Relaxed structures from a DFT study of La in place of Hf paired with a vacancy of O at the 180° domain wall on (100) in polar orthorhombic (Pca21) Hf0.5Zr0.5O2

They can include metastable forms and reference structures, such as a clean host or a free molecule. Learned potentials proposed many of the starting structures, and made any amorphous part.

The defect with the wall at one place (Hf31LaO127Zr32, charge +1), relaxed in r2SCAN+rVV10:
191
Lattice="5.0629 5.039 0 -5.0629 5.039 0 -0.0854 -0.0874 41.9046" pbc="T T T"
Hf -4.976 4.972 0.189
Hf 0.086 4.972 0.189
O -2.854 5.814 0.594
O 2.206 5.815 0.595
O -1.25 3.462 1.265
O -1.251 8.501 1.266
O 1.264 3.626 1.374
O 1.264 8.665 1.374
O -0.503 0.834 1.932
O -0.502 5.872 1.934
Zr -2.442 4.935 2.466
Zr 2.62 4.935 2.466
Hf 0.046 2.599 2.794
Hf 0.046 7.638 2.795
O -3.128 6.684 3.232
O 1.936 6.684 3.232
O -1.193 3.969 3.863
O 3.87 3.97 3.864
O -3.744 3.956 3.997
O 1.319 3.956 3.997
O -0.617 1.591 4.52
O -0.617 6.63 4.52
Zr -2.478 2.579 5.069
Zr 2.585 2.58 5.069
Hf 0.054 4.921 5.405
Hf 0.055 9.96 5.405
O -3.164 5.891 5.881
O 1.898 5.891 5.881
O -1.204 3.546 6.462
O -1.204 8.585 6.462
O 1.311 3.549 6.619
O 1.311 8.587 6.619
O -0.63 0.876 7.141
O -0.63 5.915 7.141
Zr -2.481 4.92 7.684
Zr 2.582 4.92 7.684
Hf 0.047 2.579 8.018
Hf 0.047 7.618 8.018
O -3.176 6.642 8.507
O 1.887 6.642 8.507
O -1.212 3.942 9.078
O 3.851 3.942 9.078
O -3.758 3.947 9.236
O 1.305 3.947 9.236
O -0.632 1.574 9.765
O -0.632 6.613 9.765
Zr -2.491 2.561 10.297
Zr 2.572 2.561 10.296
Hf 0.042 4.905 10.632
Hf 0.042 9.943 10.632
O -3.174 5.871 11.126
O 1.89 5.871 11.126
O -1.217 3.535 11.696
O -1.217 8.574 11.696
O 1.297 3.524 11.843
O 1.297 8.562 11.843
O -0.624 0.848 12.405
O -0.624 5.887 12.405
Zr -2.495 4.901 12.909
Zr 2.568 4.901 12.909
Hf 0.042 2.567 13.244
Hf 0.042 7.606 13.244
O -3.149 6.655 13.721
O 1.913 6.655 13.722
O -1.233 3.905 14.321
O 3.829 3.905 14.321
O -3.781 3.957 14.43
O 1.282 3.957 14.431
O -0.536 1.605 15.076
O -0.536 6.644 15.078
Zr -2.511 2.538 15.511
Zr 2.552 2.539 15.512
Hf 0.059 4.871 15.839
Hf 0.057 9.91 15.839
O -2.886 5.72 16.232
O 2.179 5.718 16.231
O 1.189 3.309 16.995
O -1.328 3.641 16.989
O 1.189 8.348 16.99
O -1.328 8.678 16.989
O 0.173 0.702 17.719
O 0.178 5.739 17.72
Zr -2.727 4.876 18.115
Zr 2.336 4.879 18.117
Hf -0.166 2.545 18.441
Hf -0.163 7.582 18.439
O -2.13 6.669 18.87
O 2.929 6.676 18.865
O -3.959 3.946 19.543
O 1.104 3.949 19.553
O -1.416 3.907 19.672
O 3.648 3.903 19.664
O 0.474 1.585 20.223
O 0.468 6.625 20.227
Zr 2.362 2.541 20.706
Zr 2.359 7.582 20.712
Hf -0.157 9.917 21.041
Hf -0.159 4.883 21.05
O 3.044 5.84 21.537
O -2.011 5.857 21.562
O 1.103 3.511 22.148
O 1.097 8.553 22.125
O -1.416 3.507 22.293
O -1.42 8.533 22.288
O 0.521 0.847 22.808
O 0.53 5.869 22.828
Zr -2.697 4.881 23.325
Zr 2.384 4.884 23.312
Hf -0.134 2.554 23.658
Hf -0.156 7.574 23.671
O 3.101 6.599 24.171
O -1.97 6.561 24.266
O -3.973 3.897 24.706
O 1.121 3.917 24.782
O -1.422 3.936 24.915
O 3.644 3.926 24.88
O 0.585 1.541 25.414
O 0.51 6.576 25.471
Zr 2.39 7.554 25.902
Zr 2.412 2.549 25.969
Hf -0.105 4.802 26.306
Hf 4.879 4.931 26.25
O 3.14 5.954 26.832
O -1.851 6.049 27.217
O 1.146 8.619 27.269
O 1.097 3.359 27.392
O 3.575 3.656 27.445
O -1.422 3.508 27.496
O 0.717 5.656 27.979
O 0.529 0.808 28.08
Zr -2.808 4.714 28.535
Zr 2.431 4.906 28.639
Hf -0.138 2.562 28.933
La -0.218 7.426 28.857
O 3.114 6.642 29.488
O 1.092 3.893 30.046
O -3.947 3.984 30.106
O -1.404 4.049 30.094
O 3.536 3.805 30.295
O 0.632 1.533 30.642
O 0.701 6.508 30.796
Zr -2.675 2.605 31.282
Zr 2.228 2.668 31.469
Hf -0.163 4.942 31.615
Hf 4.893 4.9 31.606
O -1.943 5.97 31.93
O 3.127 5.948 32.137
O 1.054 3.623 32.747
O 1.075 8.606 32.677
O -1.437 3.6 32.819
O 3.62 3.621 32.904
O 0.602 0.975 33.268
O 0.501 5.947 33.386
Zr -2.698 4.952 33.908
Zr 2.367 5.002 33.964
Hf -0.17 2.613 34.286
Hf -0.163 7.652 34.26
O -2.014 6.68 34.69
O 3.076 6.699 34.744
O -3.957 4.002 35.282
O 1.098 3.982 35.316
O -1.415 3.994 35.453
O 3.644 3.984 35.481
O 0.518 1.603 35.966
O 0.524 6.665 35.993
Zr 2.375 2.612 36.548
Zr -2.689 2.625 36.561
Hf -0.152 4.957 36.885
Hf 4.904 4.951 36.891
O -2.006 5.916 37.339
O 3.058 5.925 37.348
O 1.105 3.582 37.922
O 1.102 8.629 37.923
O -1.415 3.572 38.056
O -1.418 8.608 38.061
O 0.485 0.889 38.636
O 0.483 5.923 38.642
Zr -2.663 4.948 39.163
Zr 2.399 4.944 39.163
Hf -0.185 2.615 39.494
Hf -0.186 7.652 39.495
O -2.14 6.752 39.927
O 2.923 6.751 39.929
O -3.88 3.888 40.548
O 1.183 3.888 40.551
O -1.336 4.107 40.65
O 3.727 4.106 40.652
O 0.152 1.694 41.286
O 0.147 6.734 41.289
Zr -2.671 2.554 41.771
Zr 2.392 2.554 41.772

The defect with the wall at one place (Hf31LaO127Zr32, charge +1), relaxed in r2SCAN+rVV10:
191
Lattice="5.0629 5.039 0 -5.0629 5.039 0 -0.0854 -0.0874 41.9046" pbc="T T T"
Hf 0.092 4.938 0.131
Hf 0.091 9.978 0.131
O -2.842 5.785 0.574
O 2.225 5.782 0.571
O -1.254 3.425 1.242
O -1.254 8.465 1.24
O 1.264 8.634 1.349
O 1.265 3.595 1.353
O -0.494 0.796 1.911
O -0.494 5.835 1.908
Zr -2.44 4.904 2.406
Zr 2.622 4.908 2.407
Hf 0.04 2.571 2.739
Hf 0.041 7.61 2.735
O -3.135 6.648 3.225
O 1.928 6.654 3.216
O -1.199 3.939 3.84
O 3.864 3.937 3.833
O -3.749 3.941 3.976
O 1.312 3.931 3.984
O -0.633 1.566 4.496
O -0.634 6.602 4.494
Zr -2.489 2.552 5.011
Zr -2.486 7.594 5.008
Hf 0.038 9.936 5.349
Hf 0.038 4.896 5.358
O -3.209 5.901 5.906
O 1.87 5.873 5.87
O -1.22 3.529 6.442
O -1.222 8.58 6.426
O 1.303 3.512 6.625
O 1.299 8.555 6.584
O -0.664 0.87 7.117
O -0.683 5.912 7.101
Zr -2.51 4.9 7.624
Zr 2.565 4.906 7.631
Hf 0.023 2.562 7.982
Hf -0.002 7.619 7.961
O 1.798 6.581 8.524
O -3.281 6.522 8.665
O -1.227 3.944 9.049
O 3.825 3.946 9.037
O -3.795 3.948 9.172
O 1.316 3.904 9.236
O -0.713 1.575 9.734
O -0.73 6.615 9.698
Zr -2.546 2.559 10.22
Zr 2.533 2.546 10.319
Hf 0.042 4.919 10.552
Hf -0.015 9.968 10.57
O 1.682 6.078 11.267
O -1.282 8.665 11.561
O -1.208 3.406 11.685
O -3.647 3.773 11.653
O -3.442 6.306 11.782
O 1.256 3.719 11.869
O -0.906 5.818 12.119
O -0.763 0.806 12.342
Zr -2.358 4.752 12.898
Zr 2.628 4.843 12.978
Hf 0.069 2.478 13.073
La 0.147 7.512 13.151
O 2.059 6.483 13.948
O -1.051 3.814 14.241
O 1.438 3.541 14.451
O -3.544 4.038 14.543
O 3.89 3.983 14.481
O -0.41 1.53 14.921
O -1.003 6.303 14.881
Zr -2.308 2.521 15.603
Zr -2.323 7.634 15.771
Hf -4.92 4.916 15.915
Hf 0.131 4.861 15.867
O 1.89 5.878 16.394
O -3.195 5.948 16.454
O -1.091 3.579 16.924
O -1.095 8.604 17.045
O 1.421 8.564 17.133
O 1.388 3.587 17.184
O -0.601 5.969 17.536
O -0.671 0.955 17.577
Zr -2.408 4.928 18.199
Zr 2.637 4.948 18.253
Hf 0.123 2.567 18.553
Hf 0.127 7.615 18.565
O -3.127 6.63 19.032
O 1.924 6.638 19.044
O -1.136 3.941 19.559
O 3.925 3.953 19.602
O 1.375 3.938 19.783
O -3.687 3.95 19.757
O -0.596 6.591 20.237
O -0.589 1.563 20.251
Zr -2.421 2.582 20.848
Zr -2.424 7.612 20.851
Hf -4.957 4.917 21.176
Hf 0.11 4.919 21.175
O -3.128 5.896 21.65
O 1.935 5.902 21.648
O -1.149 3.555 22.204
O -1.15 8.587 22.215
O 1.363 3.554 22.387
O 1.363 8.59 22.379
O -0.587 0.888 22.891
O -0.585 5.928 22.889
Zr -2.436 4.929 23.462
Zr 2.627 4.928 23.464
Hf 0.099 2.582 23.796
Hf 0.098 7.622 23.796
O -3.125 6.653 24.265
O 1.938 6.653 24.265
O -1.164 3.95 24.832
O 3.899 3.951 24.836
O -3.714 3.958 24.989
O 1.349 3.957 24.993
O -0.576 1.591 25.537
O -0.577 6.629 25.536
Zr -2.445 2.58 26.077
Zr -2.445 7.619 26.079
Hf -4.972 4.917 26.41
Hf 0.092 4.918 26.41
O -3.102 5.864 26.862
O 1.961 5.864 26.862
O -1.185 3.571 27.46
O -1.185 8.61 27.462
O 1.329 3.525 27.579
O 1.329 8.563 27.578
O -0.494 0.836 28.214
O -0.494 5.875 28.214
Zr -2.467 4.932 28.682
Zr 2.595 4.933 28.683
Hf 0.108 2.602 29.006
Hf 0.108 7.641 29.006
O -2.851 6.789 29.375
O 2.212 6.789 29.375
O -1.288 3.824 30.129
O 3.775 3.824 30.129
O -3.834 4.156 30.143
O 1.229 4.156 30.143
O 0.208 1.719 30.863
O 0.208 6.758 30.863
Zr -2.685 2.581 31.287
Zr 2.378 2.581 31.287
Hf -0.13 4.917 31.609
Hf 4.933 4.917 31.609
O -2.101 5.82 32.007
O 2.962 5.82 32.007
O 1.135 3.504 32.698
O 1.135 8.543 32.697
O -1.383 3.552 32.808
O -1.383 8.591 32.808
O 0.498 0.828 33.374
O 0.498 5.867 33.374
Zr -2.674 4.904 33.88
Zr 2.389 4.904 33.88
Hf -0.137 2.57 34.215
Hf -0.137 7.609 34.215
O -2.003 6.648 34.68
O 3.06 6.648 34.68
O -3.942 3.939 35.288
O 1.121 3.939 35.288
O -1.396 3.94 35.428
O 3.667 3.94 35.428
O 0.525 1.578 35.977
O 0.525 6.617 35.977
Zr -2.672 2.562 36.489
Zr 2.391 2.562 36.489
Hf -0.135 4.899 36.831
Hf -0.135 9.938 36.831
O -1.994 5.865 37.318
O 3.069 5.865 37.318
O 1.122 3.537 37.903
O 1.122 8.576 37.903
O -1.401 3.515 38.025
O -1.401 8.553 38.025
O 0.494 0.832 38.623
O 0.494 5.87 38.622
Zr -2.65 4.9 39.099
Zr 2.413 4.9 39.098
Hf -0.167 2.569 39.436
Hf -0.166 7.608 39.436
O -2.123 6.703 39.908
O 2.939 6.704 39.906
O -3.873 3.855 40.525
O 1.19 3.854 40.525
O -1.331 4.061 40.624
O 3.732 4.061 40.623
O 0.172 1.664 41.264
O 0.176 6.701 41.263
Zr -2.665 2.522 41.707
Zr 2.397 2.523 41.708

The defect with the wall at one place (Hf31LaO127Zr32, charge +1), relaxed in r2SCAN+rVV10:
191
Lattice="5.0629 5.039 0 -5.0629 5.039 0 -0.0854 -0.0874 41.9046" pbc="T T T"
Hf -4.971 4.956 0.17
Hf 0.092 4.957 0.17
O -2.844 5.8 0.587
O 2.219 5.8 0.587
O -1.245 3.446 1.256
O -1.245 8.485 1.257
O 1.27 3.612 1.365
O 1.27 8.651 1.365
O -0.492 0.816 1.926
O -0.492 5.855 1.926
Zr -2.434 4.919 2.445
Zr 2.629 4.92 2.445
Hf 0.054 2.584 2.775
Hf 0.053 7.623 2.775
O -3.119 6.669 3.226
O 1.944 6.669 3.226
O -1.185 3.954 3.853
O 3.878 3.954 3.853
O -3.735 3.943 3.988
O 1.328 3.943 3.988
O -0.607 1.579 4.514
O -0.607 6.618 4.514
Zr -2.468 2.565 5.048
Zr -2.468 7.604 5.048
Hf 0.064 4.906 5.386
Hf 0.064 9.945 5.386
O -3.155 5.878 5.874
O 1.908 5.878 5.874
O -1.194 3.534 6.452
O -1.194 8.573 6.452
O 1.321 3.534 6.609
O 1.321 8.572 6.609
O -0.619 0.861 7.134
O -0.618 5.9 7.134
Zr -2.471 4.908 7.663
Zr 2.592 4.908 7.663
Hf 0.057 2.567 7.997
Hf 0.057 7.606 7.997
O -3.165 6.63 8.5
O 1.898 6.629 8.5
O -1.201 3.929 9.068
O 3.862 3.928 9.068
O -3.747 3.937 9.224
O 1.316 3.936 9.225
O -0.62 1.564 9.758
O -0.62 6.603 9.759
Zr -2.479 2.549 10.275
Zr -2.48 7.588 10.276
Hf 0.053 4.892 10.612
Hf 0.053 9.931 10.611
O -3.163 5.859 11.118
O 1.901 5.86 11.119
O -1.205 3.525 11.687
O -1.206 8.564 11.687
O 1.309 3.512 11.833
O 1.308 8.549 11.83
O -0.613 0.835 12.397
O -0.611 5.875 12.398
Zr -2.483 4.89 12.887
Zr 2.579 4.892 12.887
Hf 0.052 2.557 13.224
Hf 0.053 7.597 13.222
O -3.135 6.645 13.712
O 1.923 6.646 13.714
O -1.223 3.895 14.313
O 3.84 3.892 14.311
O 1.292 3.947 14.423
O -3.77 3.954 14.418
O -0.519 1.597 15.064
O -0.525 6.631 15.069
Zr -2.497 2.53 15.49
Zr -2.501 7.565 15.489
Hf 0.07 4.864 15.821
Hf 0.057 9.894 15.819
O -2.873 5.718 16.236
O 2.211 5.7 16.212
O 1.207 3.297 16.999
O -1.314 3.636 16.98
O 1.198 8.334 16.97
O -1.318 8.644 16.982
O 0.165 0.703 17.697
O 0.216 5.723 17.715
Zr -2.731 4.856 18.097
Zr 2.351 4.865 18.089
Hf -0.15 2.542 18.42
Hf -0.154 7.561 18.436
O 2.942 6.673 18.839
O -2.096 6.61 18.941
O -3.974 3.932 19.501
O 1.128 3.946 19.574
O 3.646 3.907 19.624
O -1.42 3.922 19.663
O 0.519 1.58 20.195
O 0.441 6.613 20.262
Zr 2.394 2.55 20.719
Zr 2.37 7.562 20.658
Hf 4.867 4.925 21.004
Hf -0.116 4.798 21.064
O 3.093 5.933 21.548
O -1.886 6.039 21.958
O 1.137 8.611 22.036
O 1.095 3.351 22.163
O -1.432 3.504 22.246
O 3.566 3.654 22.192
O 0.497 0.796 22.836
O 0.686 5.638 22.751
Zr -2.824 4.71 23.292
Zr 2.413 4.897 23.389
La -0.234 7.423 23.608
Hf -0.152 2.558 23.688
O 3.092 6.638 24.23
O 1.077 3.891 24.807
O -1.42 4.04 24.847
O -3.963 3.98 24.861
O 3.52 3.799 25.046
O 0.619 1.528 25.391
O 0.683 6.508 25.55
Zr -2.691 2.599 26.033
Zr 2.214 2.662 26.224
Hf -0.176 4.936 26.367
Hf 4.879 4.895 26.357
O -1.957 5.964 26.68
O 3.113 5.944 26.886
O 1.061 8.6 27.429
O 1.039 3.617 27.501
O -1.452 3.597 27.574
O 3.606 3.618 27.658
O 0.592 0.972 28.014
O 0.491 5.941 28.134
Zr -2.713 4.947 28.66
Zr 2.352 4.997 28.717
Hf -0.181 2.608 29.036
Hf -0.174 7.646 29.011
O -2.02 6.67 29.443
O 3.07 6.69 29.498
O -3.97 3.997 30.033
O 1.085 3.977 30.068
O -1.428 3.983 30.213
O 3.631 3.972 30.241
O 0.517 1.593 30.705
O 0.523 6.655 30.732
Zr -2.698 2.618 31.317
Zr 2.365 2.603 31.304
Hf 4.893 4.947 31.639
Hf -0.162 4.953 31.634
O -2.002 5.921 32.095
O 3.062 5.929 32.105
O 1.092 3.572 32.671
O 1.089 8.619 32.671
O -1.422 3.583 32.838
O -1.425 8.619 32.844
O 0.525 0.915 33.345
O 0.522 5.949 33.351
Zr 2.371 4.949 33.924
Zr -2.691 4.952 33.923
Hf -0.161 2.607 34.254
Hf -0.163 7.644 34.255
O -1.999 6.673 34.722
O 3.065 6.672 34.722
O -3.965 3.972 35.291
O 1.098 3.971 35.293
O -1.418 3.976 35.452
O 3.645 3.975 35.455
O 0.521 1.601 35.978
O 0.52 6.641 35.981
Zr -2.687 2.595 36.534
Zr 2.376 2.595 36.536
Hf -0.153 4.936 36.871
Hf 4.91 4.936 36.871
O -2.003 5.9 37.34
O 3.06 5.9 37.341
O 1.106 3.57 37.916
O 1.106 8.609 37.915
O -1.413 3.549 38.047
O -1.414 8.588 38.048
O 0.487 0.867 38.633
O 0.487 5.906 38.634
Zr -2.66 4.927 39.143
Zr 2.403 4.928 39.144
Hf -0.18 2.597 39.476
Hf -0.18 7.636 39.476
O -2.133 6.732 39.921
O 2.93 6.732 39.921
O -3.876 3.873 40.541
O 1.187 3.873 40.542
O -1.333 4.088 40.642
O 3.73 4.088 40.642
O 0.16 1.68 41.279
O 0.16 6.719 41.28
Zr -2.665 2.539 41.751
Zr 2.398 2.539 41.751

The defect with the wall at one place (Hf31LaO127Zr32, charge +1), relaxed in r2SCAN+rVV10:
191
Lattice="5.0629 5.039 0 -5.0629 5.039 0 -0.0854 -0.0874 41.9046" pbc="T T T"
Hf -4.965 4.945 0.164
Hf 0.098 4.945 0.164
O -2.837 5.791 0.583
O 2.225 5.791 0.583
O -1.241 3.439 1.254
O -1.241 8.478 1.254
O 1.275 3.603 1.363
O 1.275 8.642 1.363
O -0.487 0.81 1.923
O -0.487 5.849 1.923
Zr -2.432 4.917 2.44
Zr 2.631 4.917 2.44
Hf 0.054 2.58 2.77
Hf 0.054 7.619 2.77
O -3.118 6.666 3.226
O 1.945 6.666 3.226
O -1.185 3.953 3.851
O 3.877 3.953 3.851
O -3.737 3.943 3.989
O 1.326 3.943 3.989
O -0.612 1.579 4.512
O -0.613 6.618 4.512
Zr -2.471 2.568 5.044
Zr -2.471 7.607 5.044
Hf 0.058 4.908 5.383
Hf 0.058 9.947 5.382
O -3.165 5.886 5.877
O 1.898 5.886 5.876
O -1.203 3.542 6.452
O -1.203 8.581 6.451
O 1.314 3.542 6.614
O 1.314 8.58 6.614
O -0.631 0.871 7.132
O -0.631 5.91 7.132
Zr -2.482 4.921 7.662
Zr 2.581 4.921 7.662
Hf 0.043 2.577 7.996
Hf 0.043 7.616 7.996
O -3.185 6.636 8.508
O 1.879 6.637 8.507
O -1.215 3.942 9.069
O 3.848 3.941 9.067
O -3.761 3.948 9.236
O 1.301 3.947 9.237
O -0.648 1.576 9.753
O -0.648 6.614 9.753
Zr -2.496 2.566 10.278
Zr 2.567 2.566 10.278
Hf 0.03 4.911 10.613
Hf 0.03 9.949 10.611
O -3.201 5.893 11.136
O 1.863 5.89 11.131
O -1.228 3.549 11.69
O -1.228 8.589 11.686
O 1.289 3.54 11.86
O 1.287 8.578 11.855
O -0.662 0.875 12.375
O -0.662 5.915 12.376
Zr -2.511 4.922 12.895
Zr 2.554 4.925 12.894
Hf 0.017 2.579 13.23
Hf 0.018 7.619 13.228
O -3.216 6.632 13.767
O 1.85 6.642 13.751
O -1.242 3.939 14.314
O 3.822 3.937 14.303
O 1.272 3.949 14.481
O -3.785 3.961 14.474
O -0.677 1.578 14.999
O -0.674 6.607 15.002
Zr -2.525 2.563 15.507
Zr 2.545 2.573 15.509
Hf 0.007 9.958 15.849
Hf 0.001 4.904 15.85
O -3.229 5.917 16.424
O 1.834 5.871 16.357
O -1.252 3.546 16.946
O -1.248 8.602 16.909
O 1.274 3.506 17.111
O 1.266 8.565 17.056
O -0.655 0.875 17.644
O -0.702 5.914 17.641
Zr -2.547 4.907 18.122
Zr 2.528 4.921 18.115
Hf 0.013 7.608 18.44
Hf -0.004 2.606 18.502
O 1.862 6.668 18.917
O -3.264 6.542 19.24
O 3.774 3.883 19.504
O -3.836 3.994 19.62
O -1.273 3.966 19.56
O 1.255 3.995 19.689
O -0.719 1.613 20.258
O -0.504 6.696 20.355
Zr -2.582 2.557 20.682
Zr 2.612 2.616 20.791
Hf -0.044 9.972 20.984
Hf 0.031 4.861 21.137
O 1.888 5.917 21.608
O 3.645 3.989 22.117
O 1.268 8.64 22.07
O 1.229 3.278 22.2
O -1.358 3.532 22.183
O -2.065 6.319 22.383
O 0.445 0.821 22.736
O 0.168 5.25 23.181
Zr -2.718 4.73 23.37
Zr 2.233 4.884 23.469
La -0.153 7.453 23.507
Hf -0.12 2.565 23.679
O 3.063 6.61 24.114
O 1.113 3.819 24.916
O -1.407 3.878 24.921
O -3.926 3.973 24.864
O 3.551 3.709 24.994
O 0.647 1.466 25.341
O 0.689 6.482 25.514
Zr 2.38 7.581 26.033
Zr 2.263 2.594 26.225
Hf -0.152 9.882 26.323
Hf -0.142 4.889 26.359
O -1.942 5.877 26.668
O 3.131 5.873 26.834
O 1.091 8.554 27.422
O 1.077 3.561 27.508
O -1.42 3.545 27.59
O -1.421 8.601 27.636
O 0.614 0.925 27.989
O 0.532 5.902 28.113
Zr -2.684 4.898 28.645
Zr 2.386 4.942 28.698
Hf -0.149 2.565 29.021
Hf -0.14 7.6 29
O -1.99 6.625 29.428
O 3.097 6.639 29.48
O -3.941 3.952 30.024
O 1.116 3.941 30.061
O -1.399 3.935 30.212
O 3.662 3.928 30.227
O 0.551 1.549 30.696
O 0.55 6.613 30.723
Zr -2.671 2.576 31.303
Zr 2.392 2.564 31.29
Hf -0.136 4.912 31.624
Hf 4.921 4.907 31.627
O -1.975 5.884 32.088
O 3.091 5.891 32.095
O 1.119 3.534 32.663
O 1.116 8.583 32.661
O -1.398 3.546 32.833
O -1.399 8.582 32.834
O 0.547 0.879 33.339
O 0.547 5.913 33.344
Zr -2.667 4.92 33.912
Zr 2.396 4.916 33.912
Hf -0.138 2.573 34.244
Hf -0.14 7.61 34.244
O -1.977 6.641 34.716
O 3.086 6.64 34.717
O -3.944 3.942 35.282
O 1.119 3.942 35.285
O -1.396 3.947 35.446
O 3.667 3.946 35.447
O 0.541 1.573 35.974
O 0.54 6.613 35.976
Zr -2.669 2.571 36.525
Zr 2.394 2.571 36.526
Hf -0.136 4.91 36.862
Hf 4.927 4.911 36.862
O -1.986 5.877 37.336
O 3.077 5.877 37.336
O 1.122 3.548 37.91
O 1.122 8.587 37.909
O -1.399 3.527 38.042
O -1.399 8.566 38.043
O 0.5 0.847 38.63
O 0.5 5.885 38.63
Zr -2.647 4.91 39.135
Zr 2.416 4.91 39.135
Hf -0.167 2.578 39.468
Hf -0.167 7.617 39.468
O -2.123 6.716 39.918
O 2.939 6.716 39.918
O -3.867 3.86 40.538
O 1.196 3.86 40.538
O -1.323 4.072 40.638
O 3.74 4.072 40.638
O 0.169 1.668 41.277
O 0.168 6.707 41.277
Zr -2.657 2.53 41.744
Zr 2.406 2.53 41.744

The defect with the wall at one place (Hf31LaO127Zr32, charge +1), relaxed in r2SCAN+rVV10:
191
Lattice="5.0629 5.039 0 -5.0629 5.039 0 -0.0854 -0.0874 41.9046" pbc="T T T"
Hf -4.935 4.957 0.169
Hf 0.128 4.957 0.169
O -2.812 5.795 0.585
O 2.25 5.795 0.585
O -1.218 3.44 1.256
O -1.218 8.479 1.256
O 1.297 3.609 1.365
O 1.297 8.648 1.365
O -0.467 0.811 1.923
O -0.467 5.849 1.923
Zr -2.411 4.915 2.443
Zr 2.652 4.915 2.443
Hf 0.073 2.58 2.772
Hf 0.073 7.619 2.772
O -3.102 6.662 3.221
O 1.961 6.662 3.221
O -1.17 3.945 3.852
O 3.893 3.945 3.851
O -3.72 3.936 3.987
O 1.342 3.936 3.987
O -0.597 1.57 4.507
O -0.597 6.609 4.507
Zr -2.459 2.554 5.043
Zr -2.459 7.593 5.043
Hf 0.069 4.896 5.381
Hf 0.069 9.935 5.381
O -3.154 5.87 5.87
O 1.91 5.87 5.87
O -1.193 3.524 6.447
O -1.193 8.563 6.447
O 1.322 3.523 6.608
O 1.322 8.562 6.607
O -0.626 0.851 7.125
O -0.626 5.89 7.125
Zr -2.476 4.897 7.658
Zr 2.587 4.897 7.658
Hf 0.047 2.556 7.99
Hf 0.047 7.595 7.99
O -3.183 6.611 8.497
O 1.879 6.611 8.497
O -1.215 3.913 9.061
O 3.848 3.912 9.06
O -3.761 3.919 9.226
O 1.302 3.918 9.228
O -0.649 1.545 9.741
O -0.648 6.584 9.741
Zr -2.5 2.53 10.27
Zr -2.5 7.569 10.271
Hf 0.025 4.877 10.603
Hf 0.025 9.916 10.602
O -3.205 5.854 11.12
O 1.857 5.854 11.12
O -1.235 3.509 11.677
O -1.234 8.549 11.675
O 1.28 3.501 11.847
O 1.28 8.538 11.843
O -0.674 0.833 12.36
O -0.674 5.871 12.36
Zr -2.52 4.877 12.884
Zr 2.543 4.879 12.884
Hf 0.003 2.536 13.217
Hf 0.005 7.574 13.214
O -3.231 6.588 13.739
O 1.83 6.588 13.741
O -1.258 3.889 14.298
O 3.804 3.886 14.29
O -3.803 3.903 14.46
O 1.258 3.898 14.47
O -0.694 1.522 14.977
O -0.695 6.559 14.981
Zr -2.544 2.508 15.499
Zr 2.52 2.507 15.493
Hf -0.018 4.857 15.836
Hf -0.019 9.894 15.826
O -3.256 5.838 16.366
O 1.816 5.828 16.361
O -1.276 3.492 16.918
O -1.277 8.533 16.898
O 1.24 3.473 17.094
O 1.234 8.5 17.066
O -0.715 0.822 17.602
O -0.726 5.855 17.61
Zr 2.512 4.842 18.108
Zr -2.57 4.861 18.105
Hf -0.046 7.556 18.445
Hf -0.031 2.521 18.455
O 1.765 6.534 18.989
O -3.282 6.564 19.018
O -1.298 3.872 19.543
O 3.773 3.854 19.495
O -3.837 3.911 19.625
O 1.225 3.903 19.733
O -0.76 1.509 20.227
O -0.693 6.555 20.305
Zr 2.45 7.512 20.665
Zr 2.488 2.524 20.759
Hf -0.008 9.92 21.041
Hf -0.061 4.794 21.112
O -3.236 5.894 21.716
O 1.672 5.893 21.793
O -1.342 3.375 22.141
O 1.283 8.553 22.088
O -1.374 8.685 22.059
O 1.188 3.403 22.38
O -0.442 0.678 22.947
O -0.887 5.594 22.927
Zr -2.607 4.668 23.289
Zr 2.621 4.875 23.417
La 0.115 7.409 23.63
Hf -0.162 2.554 23.728
O 2.722 6.793 24.177
O -3.772 4.14 24.917
O 1.227 4.124 24.864
O -1.266 3.837 24.97
O 3.709 3.753 24.976
O 0.735 1.598 25.313
O 0.589 6.684 25.734
Zr -2.636 2.609 26.114
Zr 2.367 2.703 26.182
Hf -0.08 4.956 26.393
Hf -0.036 9.956 26.363
O -1.928 5.948 26.689
O 3.22 5.929 26.82
O 1.161 3.606 27.494
O 1.165 8.637 27.489
O -1.346 3.636 27.629
O -1.335 8.663 27.627
O 0.657 0.989 28.011
O 0.607 5.932 28.187
Zr -2.617 4.977 28.682
Zr 2.462 4.99 28.714
Hf -0.081 2.633 29.04
Hf -0.069 7.656 29.026
O -1.924 6.702 29.449
O 3.156 6.701 29.482
O -3.875 4.014 30.056
O 1.189 3.994 30.076
O -1.333 3.994 30.233
O 3.73 3.989 30.235
O 0.612 1.605 30.709
O 0.604 6.678 30.757
Zr -2.608 2.629 31.322
Zr 2.457 2.62 31.311
Hf -0.074 4.967 31.643
Hf 4.986 4.96 31.645
O -1.92 5.931 32.102
O 3.147 5.937 32.106
O 1.176 3.581 32.677
O 1.176 8.628 32.682
O -1.339 3.594 32.847
O -1.339 8.63 32.844
O 0.604 0.925 33.353
O 0.602 5.956 33.365
Zr -2.613 4.96 33.929
Zr 2.45 4.957 33.928
Hf -0.086 2.615 34.259
Hf -0.087 7.653 34.26
O -1.927 6.684 34.727
O 3.137 6.682 34.727
O -3.894 3.982 35.297
O 1.17 3.981 35.298
O -1.348 3.984 35.457
O 3.715 3.983 35.457
O 0.587 1.608 35.986
O 0.585 6.649 35.989
Zr -2.622 2.602 36.538
Zr 2.441 2.603 36.538
Hf -0.091 4.944 36.875
Hf -0.091 9.983 36.874
O -1.944 5.905 37.345
O 3.119 5.905 37.345
O 1.162 3.573 37.918
O 1.162 8.613 37.918
O -1.358 3.555 38.049
O -1.358 8.594 38.049
O 0.541 0.871 38.639
O 0.541 5.909 38.64
Zr -2.609 4.929 39.145
Zr 2.454 4.929 39.145
Hf -0.132 2.599 39.477
Hf -0.132 7.638 39.477
O -2.085 6.735 39.924
O 2.978 6.735 39.924
O -3.833 3.875 40.541
O 1.229 3.875 40.541
O -1.29 4.089 40.644
O 3.772 4.089 40.643
O 0.206 1.682 41.281
O 0.206 6.721 41.281
Zr -2.633 2.536 41.75
Zr 2.43 2.536 41.75
